Relaxed structures from a DFT study of interstitial C at the basal ⟨a⟩ edge dislocation in Co (P63/mmc)

They can include metastable forms and reference structures, such as a clean host or a free molecule. Learned potentials proposed many of the starting structures, and made any amorphous part.

The defect in the dipole's cell (CCo744, net moment 1232.8 μB), relaxed in RPBE with the first 494 atoms held:
745
Lattice="39.1538 0 0 0.0682 24.4975 2.1788 0 0 8.7151" pbc="T T T"
Co 9.427 5.296 0.511
Co 12.111 5.293 0.528
Co 4.012 5.225 0.642
Co 6.728 5.303 0.561
Co 14.832 5.261 0.603
Co 38.115 0.956 0.746
Co 1.569 1.085 0.725
Co 4.181 1.202 0.7
Co 6.795 1.272 0.68
Co 9.428 1.291 0.673
Co 12.07 1.279 0.676
Co 27.77 4.785 0.712
Co 30.311 4.782 0.713
Co 32.853 4.818 0.712
Co 35.397 4.888 0.71
Co 37.952 4.985 0.704
Co 1.378 5.101 0.686
Co 17.511 5.135 0.667
Co 32.924 0.762 0.779
Co 35.516 0.841 0.763
Co 5.88 9.446 0.857
Co 10.704 9.447 0.927
Co 8.297 9.457 0.914
Co 13.114 9.45 0.887
Co 8.098 3.301 1.234
Co 10.758 3.294 1.22
Co 2.815 3.167 1.345
Co 5.452 3.277 1.287
Co 13.414 3.287 1.257
Co 31.605 2.765 1.446
Co 34.178 2.823 1.438
Co 36.756 2.914 1.421
Co 0.197 3.033 1.391
Co 26.546 6.84 1.409
Co 29.05 6.818 1.407
Co 31.555 6.834 1.409
Co 24.046 6.899 1.417
Co 34.058 6.886 1.416
Co 21.556 6.989 1.432
Co 36.555 6.968 1.428
Co 39.034 7.077 1.449
Co 26.615 10.937 1.364
Co 29.065 10.918 1.356
Co 31.516 10.929 1.363
Co 33.972 10.98 1.388
Co 36.426 11.074 1.426
Co 36.335 15.195 1.408
Co 19.091 7.109 1.463
Co 2.326 7.209 1.496
Co 16.668 7.256 1.538
Co 38.873 11.199 1.466
Co 2.159 11.333 1.507
Co 16.831 11.371 1.524
Co 38.774 15.333 1.453
Co 2.073 15.455 1.482
Co 4.541 15.55 1.504
Co 7.018 15.61 1.521
Co 9.498 15.634 1.53
Co 11.977 15.621 1.527
Co 4.726 7.351 1.606
Co 4.603 11.448 1.552
Co 7.053 11.51 1.598
Co 9.497 11.519 1.625
Co 11.937 11.513 1.614
Co 14.385 11.471 1.573
Co 7.105 7.394 1.748
Co 14.284 7.38 1.679
Co 9.499 7.357 1.81
Co 11.901 7.366 1.789
Co 8.084 5.301 2.708
Co 10.768 5.293 2.689
Co 13.466 5.29 2.739
Co 31.512 12.983 2.747
Co 33.857 17.119 2.71
Co 2.685 5.163 2.847
Co 16.184 5.202 2.819
Co 5.364 5.279 2.782
Co 24.104 8.946 2.848
Co 26.58 8.887 2.831
Co 29.059 8.865 2.824
Co 31.539 8.88 2.83
Co 34.017 8.931 2.846
Co 33.962 13.03 2.791
Co 36.408 13.135 2.837
Co 36.248 17.255 2.838
Co 36.815 0.895 2.934
Co 0.264 1.021 2.915
Co 2.875 1.147 2.892
Co 5.487 1.244 2.867
Co 8.109 1.286 2.854
Co 10.75 1.288 2.852
Co 13.384 1.26 2.861
Co 29.041 4.779 2.891
Co 31.582 4.795 2.891
Co 34.124 4.849 2.89
Co 36.673 4.933 2.886
Co 0.084 5.042 2.875
Co 21.639 9.041 2.872
Co 36.488 9.019 2.867
Co 38.945 9.135 2.894
Co 19.189 9.169 2.905
Co 2.234 9.27 2.934
Co 38.848 13.268 2.879
Co 2.138 13.397 2.919
Co 38.682 17.392 2.898
Co 2 17.507 2.923
Co 4.494 17.596 2.936
Co 6.996 17.656 2.944
Co 9.501 17.681 2.947
Co 12.005 17.668 2.946
Co 1.774 21.559 2.94
Co 4.356 21.657 2.92
Co 6.929 21.723 2.91
Co 12.077 21.736 2.91
Co 9.502 21.751 2.907
Co 31.626 0.739 2.966
Co 34.22 0.796 2.95
Co 16.754 9.315 2.956
Co 4.665 9.403 2.997
Co 14.325 9.43 3.032
Co 4.591 13.5 2.958
Co 14.402 13.522 2.971
Co 7.047 13.562 2.987
Co 9.499 13.581 2.998
Co 11.949 13.57 2.994
Co 35.703 21.3 3.024
Co 38.328 21.434 2.974
Co 9.501 9.449 3.107
Co 7.091 9.462 3.068
Co 11.908 9.45 3.091
Co 33.064 21.208 3.083
Co 6.774 3.299 3.437
Co 9.428 3.297 3.399
Co 12.088 3.293 3.412
Co 1.503 3.099 3.549
Co 4.133 3.23 3.496
Co 14.736 3.26 3.465
Co 27.841 10.923 3.537
Co 30.29 10.92 3.536
Co 32.691 15.043 3.48
Co 30.319 2.752 3.626
Co 32.892 2.789 3.622
Co 35.466 2.864 3.609
Co 38.051 2.971 3.586
Co 27.798 6.824 3.586
Co 30.302 6.821 3.586
Co 22.799 6.94 3.602
Co 25.295 6.865 3.591
Co 32.807 6.855 3.591
Co 35.308 6.923 3.6
Co 20.319 7.046 3.622
Co 37.798 7.02 3.615
Co 1.109 7.141 3.646
Co 32.744 10.949 3.552
Co 35.2 11.022 3.585
Co 37.65 11.134 3.625
Co 35.12 15.127 3.555
Co 37.553 15.265 3.612
Co 0.845 15.397 3.647
Co 3.142 19.59 3.646
Co 5.689 19.667 3.643
Co 8.231 19.712 3.642
Co 10.772 19.718 3.642
Co 36.955 23.383 3.635
Co 0.411 23.512 3.613
Co 3.012 23.633 3.595
Co 5.606 23.722 3.579
Co 8.2 23.768 3.565
Co 10.802 23.773 3.561
Co 17.873 7.18 3.671
Co 3.531 7.281 3.721
Co 0.939 11.266 3.665
Co 3.38 11.396 3.708
Co 15.61 11.429 3.727
Co 3.305 15.506 3.672
Co 5.779 15.585 3.692
Co 8.258 15.627 3.706
Co 10.738 15.632 3.709
Co 13.216 15.601 3.699
Co 34.491 19.244 3.732
Co 37.147 19.369 3.677
Co 0.583 19.487 3.654
Co 34.343 23.275 3.661
Co 15.473 7.331 3.782
Co 5.828 11.487 3.755
Co 8.277 11.519 3.794
Co 10.717 11.517 3.803
Co 13.16 11.499 3.775
Co 5.916 7.396 3.861
Co 13.095 7.382 3.925
Co 8.299 7.373 3.97
Co 10.701 7.354 3.988
Co 32.668 17.101 4.815
Co 6.728 5.302 4.919
Co 9.427 5.296 4.868
Co 12.111 5.294 4.886
Co 30.29 12.98 4.912
Co 32.736 12.999 4.946
Co 6.795 1.272 5.037
Co 9.428 1.291 5.031
Co 12.07 1.279 5.034
Co 1.378 5.101 5.043
Co 17.511 5.135 5.024
Co 4.011 5.226 4.999
Co 14.831 5.261 4.96
Co 25.342 8.911 5.017
Co 27.82 8.871 5.004
Co 30.299 8.868 5.004
Co 32.779 8.901 5.016
Co 22.87 8.989 5.038
Co 35.254 8.971 5.035
Co 35.186 13.076 4.993
Co 37.628 13.2 5.037
Co 35.048 17.182 4.961
Co 32.924 0.762 5.137
Co 35.516 0.841 5.121
Co 38.115 0.956 5.104
Co 1.569 1.085 5.083
Co 4.181 1.202 5.058
Co 27.77 4.785 5.07
Co 30.311 4.782 5.07
Co 32.853 4.818 5.07
Co 35.397 4.888 5.068
Co 37.952 4.985 5.061
Co 20.412 9.102 5.065
Co 37.719 9.074 5.058
Co 1.014 9.201 5.09
Co 17.97 9.241 5.106
Co 3.45 9.34 5.14
Co 0.915 13.334 5.078
Co 3.363 13.453 5.117
Co 37.459 17.326 5.054
Co 0.76 17.452 5.092
Co 3.245 17.555 5.109
Co 5.744 17.63 5.119
Co 8.248 17.673 5.125
Co 10.753 17.679 5.126
Co 0.477 21.499 5.134
Co 3.067 21.612 5.108
Co 5.642 21.695 5.093
Co 8.215 21.742 5.087
Co 10.789 21.749 5.087
Co 5.88 9.446 5.214
Co 15.539 9.382 5.171
Co 13.114 9.45 5.245
Co 5.819 13.536 5.153
Co 8.274 13.576 5.174
Co 10.724 13.579 5.176
Co 13.175 13.552 5.164
Co 34.384 21.243 5.232
Co 37.018 21.367 5.176
Co 10.704 9.447 5.285
Co 8.297 9.457 5.272
Co 5.452 3.278 5.645
Co 8.099 3.301 5.591
Co 10.759 3.294 5.577
Co 13.414 3.287 5.615
Co 31.482 15.04 5.63
Co 0.197 3.033 5.748
Co 2.815 3.167 5.703
Co 26.615 10.937 5.722
Co 29.065 10.918 5.714
Co 31.516 10.929 5.72
Co 33.972 10.98 5.746
Co 33.904 15.072 5.696
Co 6.902 23.75 5.75
Co 9.5 23.775 5.739
Co 12.103 23.761 5.744
Co 31.605 2.765 5.803
Co 34.178 2.823 5.795
Co 36.756 2.914 5.778
Co 26.546 6.84 5.767
Co 29.05 6.818 5.765
Co 31.555 6.834 5.767
Co 24.046 6.899 5.774
Co 34.058 6.886 5.774
Co 21.556 6.989 5.789
Co 36.555 6.968 5.786
Co 19.091 7.109 5.82
Co 39.034 7.077 5.806
Co 36.426 11.074 5.784
Co 38.873 11.199 5.823
Co 36.335 15.195 5.766
Co 38.774 15.333 5.81
Co 2.073 15.455 5.839
Co 38.447 19.429 5.842
Co 1.865 19.542 5.828
Co 4.416 19.633 5.823
Co 6.96 19.694 5.821
Co 9.501 19.72 5.82
Co 12.043 19.706 5.822
Co 33.036 23.24 5.85
Co 35.649 23.324 5.827
Co 38.261 23.447 5.803
Co 1.712 23.575 5.783
Co 4.309 23.683 5.766
Co 2.326 7.209 5.854
Co 16.668 7.256 5.895
Co 2.159 11.333 5.865
Co 4.603 11.448 5.91
Co 16.831 11.371 5.882
Co 14.385 11.471 5.93
Co 4.541 15.55 5.861
Co 7.018 15.61 5.879
Co 9.498 15.634 5.888
Co 11.977 15.621 5.884
Co 35.831 19.305 5.878
Co 4.726 7.352 5.964
Co 14.284 7.38 6.036
Co 7.053 11.51 5.956
Co 9.497 11.519 5.982
Co 11.937 11.513 5.972
Co 33.129 19.204 5.953
Co 7.105 7.393 6.106
Co 11.901 7.366 6.147
Co 9.498 7.357 6.167
Co 10.768 5.293 7.047
Co 5.364 5.28 7.14
Co 8.084 5.301 7.065
Co 13.467 5.29 7.097
Co 31.512 12.983 7.104
Co 33.962 13.03 7.148
Co 33.857 17.12 7.067
Co 2.875 1.147 7.249
Co 5.487 1.244 7.225
Co 8.109 1.286 7.211
Co 10.75 1.288 7.21
Co 13.385 1.26 7.218
Co 29.041 4.779 7.249
Co 31.582 4.795 7.249
Co 34.124 4.849 7.248
Co 36.673 4.933 7.244
Co 0.084 5.042 7.233
Co 2.685 5.163 7.205
Co 16.184 5.202 7.176
Co 24.104 8.946 7.205
Co 26.58 8.887 7.188
Co 29.059 8.865 7.181
Co 31.539 8.88 7.188
Co 34.017 8.931 7.204
Co 21.639 9.041 7.229
Co 36.488 9.019 7.225
Co 36.408 13.135 7.194
Co 38.848 13.268 7.237
Co 36.248 17.255 7.195
Co 31.626 0.739 7.323
Co 34.22 0.796 7.308
Co 36.815 0.895 7.292
Co 0.264 1.021 7.273
Co 38.945 9.135 7.252
Co 19.189 9.169 7.262
Co 2.234 9.27 7.291
Co 16.754 9.314 7.314
Co 2.138 13.397 7.276
Co 4.591 13.5 7.315
Co 14.402 13.522 7.328
Co 7.047 13.562 7.345
Co 38.682 17.392 7.256
Co 2 17.507 7.28
Co 4.494 17.596 7.293
Co 6.996 17.656 7.302
Co 9.501 17.681 7.305
Co 12.005 17.668 7.304
Co 38.328 21.434 7.332
Co 1.774 21.558 7.298
Co 4.356 21.658 7.278
Co 6.929 21.723 7.268
Co 12.077 21.736 7.267
Co 9.502 21.751 7.265
Co 4.665 9.403 7.354
Co 14.325 9.43 7.389
Co 7.091 9.461 7.426
Co 11.908 9.45 7.449
Co 9.499 13.581 7.356
Co 11.949 13.57 7.351
Co 33.064 21.208 7.441
Co 35.703 21.3 7.382
Co 9.501 9.449 7.464
Co 6.773 3.299 7.794
Co 9.428 3.296 7.756
Co 12.088 3.293 7.769
Co 14.736 3.26 7.823
Co 32.691 15.043 7.838
Co 38.051 2.971 7.944
Co 1.503 3.099 7.906
Co 4.133 3.23 7.853
Co 27.798 6.824 7.944
Co 30.302 6.821 7.944
Co 25.295 6.865 7.948
Co 32.807 6.855 7.948
Co 27.841 10.923 7.894
Co 30.29 10.92 7.894
Co 32.744 10.949 7.909
Co 35.2 11.022 7.943
Co 35.12 15.127 7.912
Co 5.605 23.722 7.937
Co 8.2 23.768 7.922
Co 10.802 23.773 7.919
Co 30.319 2.752 7.983
Co 32.892 2.789 7.979
Co 35.466 2.864 7.967
Co 22.799 6.94 7.959
Co 35.308 6.923 7.958
Co 20.319 7.046 7.98
Co 37.798 7.02 7.973
Co 1.109 7.141 8.003
Co 17.873 7.18 8.028
Co 37.65 11.134 7.982
Co 0.939 11.266 8.022
Co 37.553 15.265 7.969
Co 0.845 15.397 8.005
Co 3.305 15.506 8.03
Co 5.779 15.585 8.049
Co 37.147 19.368 8.035
Co 0.583 19.487 8.012
Co 3.142 19.59 8.003
Co 5.689 19.667 8
Co 8.231 19.712 7.999
Co 10.772 19.718 8
Co 34.343 23.275 8.018
Co 36.955 23.383 7.993
Co 0.411 23.512 7.971
Co 3.012 23.633 7.953
Co 3.531 7.281 8.078
Co 15.473 7.33 8.139
Co 3.38 11.396 8.066
Co 15.61 11.429 8.085
Co 5.828 11.487 8.112
Co 13.16 11.5 8.132
Co 8.258 15.627 8.063
Co 10.738 15.632 8.067
Co 13.216 15.601 8.056
Co 34.491 19.245 8.09
Co 5.916 7.397 8.218
Co 8.276 11.519 8.152
Co 10.717 11.517 8.16
Co 8.298 7.372 8.327
Co 10.701 7.354 8.346
Co 13.095 7.382 8.282
Co 32.668 17.101 9.172
Co 30.29 12.98 9.269
Co 32.736 12.999 9.303
Co 35.186 13.076 9.35
Co 35.048 17.182 9.318
Co 25.342 8.911 9.374
Co 27.82 8.871 9.362
Co 30.299 8.868 9.361
Co 32.779 8.901 9.373
Co 22.87 8.989 9.395
Co 35.254 8.971 9.392
Co 20.412 9.102 9.423
Co 37.719 9.074 9.416
Co 1.014 9.201 9.448
Co 37.628 13.2 9.395
Co 0.915 13.334 9.435
Co 37.459 17.326 9.411
Co 0.76 17.452 9.449
Co 5.642 21.695 9.45
Co 8.215 21.742 9.444
Co 10.789 21.749 9.444
Co 17.97 9.241 9.464
Co 3.45 9.34 9.498
Co 15.539 9.382 9.529
Co 3.363 13.453 9.475
Co 5.819 13.536 9.511
Co 8.274 13.576 9.531
Co 10.724 13.579 9.534
Co 13.175 13.551 9.521
Co 3.245 17.555 9.466
Co 5.744 17.63 9.477
Co 8.248 17.673 9.482
Co 10.753 17.679 9.484
Co 37.018 21.367 9.533
Co 0.477 21.499 9.492
Co 3.066 21.612 9.465
Co 34.384 21.243 9.589
Co 31.482 15.04 9.988
Co 33.904 15.072 10.053
Co 1.712 23.575 10.14
Co 4.309 23.683 10.124
Co 6.902 23.75 10.108
Co 9.5 23.776 10.097
Co 12.103 23.761 10.102
Co 35.831 19.305 10.236
Co 38.447 19.429 10.2
Co 1.865 19.542 10.185
Co 4.416 19.632 10.18
Co 6.96 19.694 10.178
Co 9.501 19.72 10.178
Co 12.043 19.706 10.179
Co 33.036 23.24 10.207
Co 35.649 23.324 10.184
Co 38.261 23.447 10.16
Co 33.129 19.204 10.31
Co 19.928 0.983 0.747
Co 17.311 1.12 0.72
Co 14.695 1.226 0.693
Co 25.227 4.83 0.711
Co 22.677 4.905 0.707
Co 20.113 5.009 0.695
Co 27.733 0.74 0.794
Co 30.331 0.731 0.793
Co 25.134 0.782 0.783
Co 22.535 0.866 0.765
Co 16.057 3.207 1.317
Co 23.883 2.841 1.433
Co 26.46 2.78 1.445
Co 29.035 2.752 1.448
Co 21.297 2.939 1.411
Co 18.689 3.068 1.372
Co 24.163 10.992 1.387
Co 21.711 11.091 1.429
Co 21.81 15.204 1.401
Co 19.268 11.228 1.477
Co 19.37 15.354 1.457
Co 16.918 15.481 1.489
Co 14.452 15.571 1.512
Co 29.07 17.145 2.541
Co 26.659 17.147 2.571
Co 31.474 17.114 2.582
Co 26.629 12.995 2.74
Co 29.069 12.983 2.727
Co 24.278 17.084 2.672
Co 24.183 13.035 2.784
Co 21.729 13.142 2.834
Co 21.893 17.249 2.815
Co 21.233 0.925 2.938
Co 18.62 1.054 2.913
Co 16.003 1.178 2.885
Co 26.499 4.805 2.89
Co 23.953 4.864 2.888
Co 21.398 4.954 2.881
Co 18.818 5.07 2.863
Co 19.291 13.292 2.883
Co 16.85 13.428 2.929
Co 19.458 17.408 2.896
Co 16.993 17.533 2.929
Co 14.503 17.618 2.94
Co 22.491 21.366 2.949
Co 17.233 21.585 2.945
Co 14.651 21.681 2.921
Co 29.032 0.732 2.975
Co 23.835 0.825 2.956
Co 26.434 0.759 2.969
Co 19.819 21.467 2.968
Co 25.168 21.243 3.071
Co 27.788 21.218 3.127
Co 30.428 21.204 3.123
Co 30.276 15.046 3.43
Co 27.867 15.059 3.424
Co 17.376 3.139 3.525
Co 23.024 15.105 3.538
Co 25.456 15.058 3.472
Co 25.173 2.807 3.62
Co 27.747 2.761 3.626
Co 22.591 2.886 3.603
Co 19.995 3.001 3.572
Co 22.936 11.037 3.586
Co 25.39 10.96 3.553
Co 20.488 11.156 3.631
Co 20.591 15.276 3.611
Co 13.313 19.685 3.645
Co 21.213 23.415 3.632
Co 18.6 23.543 3.611
Co 13.402 23.739 3.573
Co 15.999 23.662 3.592
Co 18.049 11.301 3.68
Co 18.146 15.422 3.653
Co 15.687 15.531 3.68
Co 20.975 19.352 3.668
Co 18.419 19.511 3.659
Co 15.857 19.616 3.651
Co 26.474 23.241 3.683
Co 29.105 23.219 3.688
Co 31.732 23.222 3.68
Co 23.861 23.309 3.661
Co 23.836 19.194 3.766
Co 26.45 19.225 3.83
Co 31.776 19.194 3.812
Co 29.111 19.206 3.853
C 22.447 20.267 4.45
Co 27.859 17.149 4.724
Co 30.274 17.133 4.731
Co 25.456 17.145 4.787
Co 25.405 13.009 4.94
Co 27.848 12.988 4.908
Co 23.072 17.114 4.931
Co 14.695 1.226 5.05
Co 22.956 13.083 4.991
Co 20.51 13.213 5.036
Co 25.134 0.785 5.143
Co 22.535 0.867 5.126
Co 19.928 0.986 5.105
Co 17.312 1.119 5.079
Co 25.227 4.831 5.069
Co 22.678 4.906 5.064
Co 20.113 5.01 5.053
Co 18.072 13.363 5.085
Co 15.626 13.48 5.13
Co 20.672 17.329 5.056
Co 18.227 17.476 5.096
Co 13.254 17.647 5.123
Co 15.749 17.58 5.114
Co 18.536 21.527 5.141
Co 15.941 21.638 5.11
Co 13.364 21.713 5.093
Co 27.733 0.741 5.153
Co 30.331 0.731 5.151
Co 21.127 21.407 5.213
Co 26.465 21.232 5.293
Co 29.105 21.211 5.31
Co 31.748 21.199 5.285
Co 23.853 21.289 5.266
Co 26.659 15.059 5.618
Co 29.07 15.054 5.599
Co 18.689 3.067 5.729
Co 16.057 3.207 5.675
Co 24.163 10.993 5.745
Co 24.243 15.084 5.686
Co 23.883 2.843 5.792
Co 26.46 2.778 5.803
Co 29.035 2.752 5.806
Co 21.296 2.941 5.768
Co 21.711 11.092 5.787
Co 19.268 11.227 5.834
Co 21.802 15.179 5.765
Co 19.369 15.354 5.814
Co 16.917 15.481 5.847
Co 17.135 19.569 5.833
Co 14.584 19.655 5.826
Co 22.539 23.361 5.842
Co 19.906 23.479 5.805
Co 17.301 23.605 5.779
Co 14.7 23.706 5.761
Co 14.452 15.571 5.869
Co 19.693 19.439 5.864
Co 27.788 23.228 5.866
Co 30.419 23.215 5.864
Co 25.167 23.272 5.859
Co 22.411 19.231 5.994
Co 25.162 19.228 6.015
Co 27.782 19.212 6.03
Co 30.438 19.199 6.019
Co 26.656 17.135 6.924
Co 29.068 17.146 6.897
Co 31.473 17.113 6.94
Co 24.262 17.159 7.034
Co 24.179 13.04 7.143
Co 26.628 12.996 7.098
Co 29.069 12.983 7.084
Co 16.003 1.179 7.243
Co 26.499 4.805 7.248
Co 23.953 4.864 7.246
Co 21.398 4.955 7.239
Co 18.818 5.07 7.22
Co 21.732 13.143 7.197
Co 19.291 13.288 7.24
Co 21.867 17.214 7.203
Co 29.032 0.729 7.332
Co 23.837 0.821 7.311
Co 26.433 0.756 7.328
Co 21.23 0.924 7.292
Co 18.619 1.053 7.271
Co 16.85 13.427 7.287
Co 19.455 17.41 7.262
Co 16.991 17.534 7.285
Co 14.503 17.618 7.298
Co 19.833 21.458 7.343
Co 17.236 21.587 7.3
Co 14.652 21.681 7.278
Co 22.485 21.323 7.428
Co 25.147 21.242 7.454
Co 27.78 21.217 7.485
Co 30.426 21.203 7.482
Co 30.275 15.046 7.787
Co 25.451 15.062 7.823
Co 27.865 15.058 7.782
Co 19.996 3.001 7.93
Co 17.375 3.139 7.882
Co 22.937 11.037 7.943
Co 25.39 10.959 7.909
Co 23.027 15.13 7.903
Co 13.402 23.739 7.931
Co 16 23.661 7.948
Co 25.172 2.807 7.977
Co 27.747 2.76 7.983
Co 22.591 2.886 7.96
Co 20.488 11.156 7.99
Co 18.049 11.3 8.037
Co 20.582 15.265 7.975
Co 18.143 15.421 8.011
Co 15.686 15.532 8.038
Co 21.024 19.38 8.048
Co 18.418 19.513 8.019
Co 15.86 19.616 8.008
Co 13.314 19.685 8.003
Co 26.473 23.241 8.041
Co 29.104 23.216 8.044
Co 31.732 23.221 8.037
Co 23.848 23.298 8.022
Co 21.22 23.408 7.992
Co 18.605 23.543 7.969
Co 23.728 19.271 8.132
Co 26.445 19.212 8.198
Co 29.103 19.206 8.211
Co 31.776 19.194 8.17
Co 25.47 17.119 9.148
Co 27.865 17.149 9.081
Co 30.276 17.133 9.088
Co 25.407 13.01 9.295
Co 27.85 12.987 9.265
Co 22.953 13.083 9.347
Co 23.093 17.189 9.295
Co 20.511 13.215 9.399
Co 18.073 13.364 9.443
Co 20.68 17.34 9.408
Co 15.626 13.48 9.488
Co 18.231 17.477 9.454
Co 13.254 17.647 9.48
Co 15.75 17.58 9.472
Co 21.152 21.388 9.534
Co 18.53 21.526 9.497
Co 15.942 21.638 9.467
Co 13.364 21.713 9.45
Co 31.747 21.198 9.643
Co 23.819 21.266 9.592
Co 26.458 21.217 9.651
Co 29.103 21.21 9.668
Co 24.241 15.066 10.033
Co 26.661 15.057 9.979
Co 29.071 15.054 9.956
Co 17.299 23.605 10.137
Co 14.7 23.706 10.118
Co 22.342 19.308 10.215
Co 19.708 19.451 10.204
Co 17.138 19.568 10.192
Co 14.585 19.655 10.184
Co 27.785 23.222 10.222
Co 30.418 23.214 10.221
Co 25.158 23.264 10.207
Co 22.533 23.362 10.17
Co 19.91 23.476 10.155
Co 25.082 19.21 10.334
Co 27.773 19.21 10.389
Co 30.435 19.199 10.375
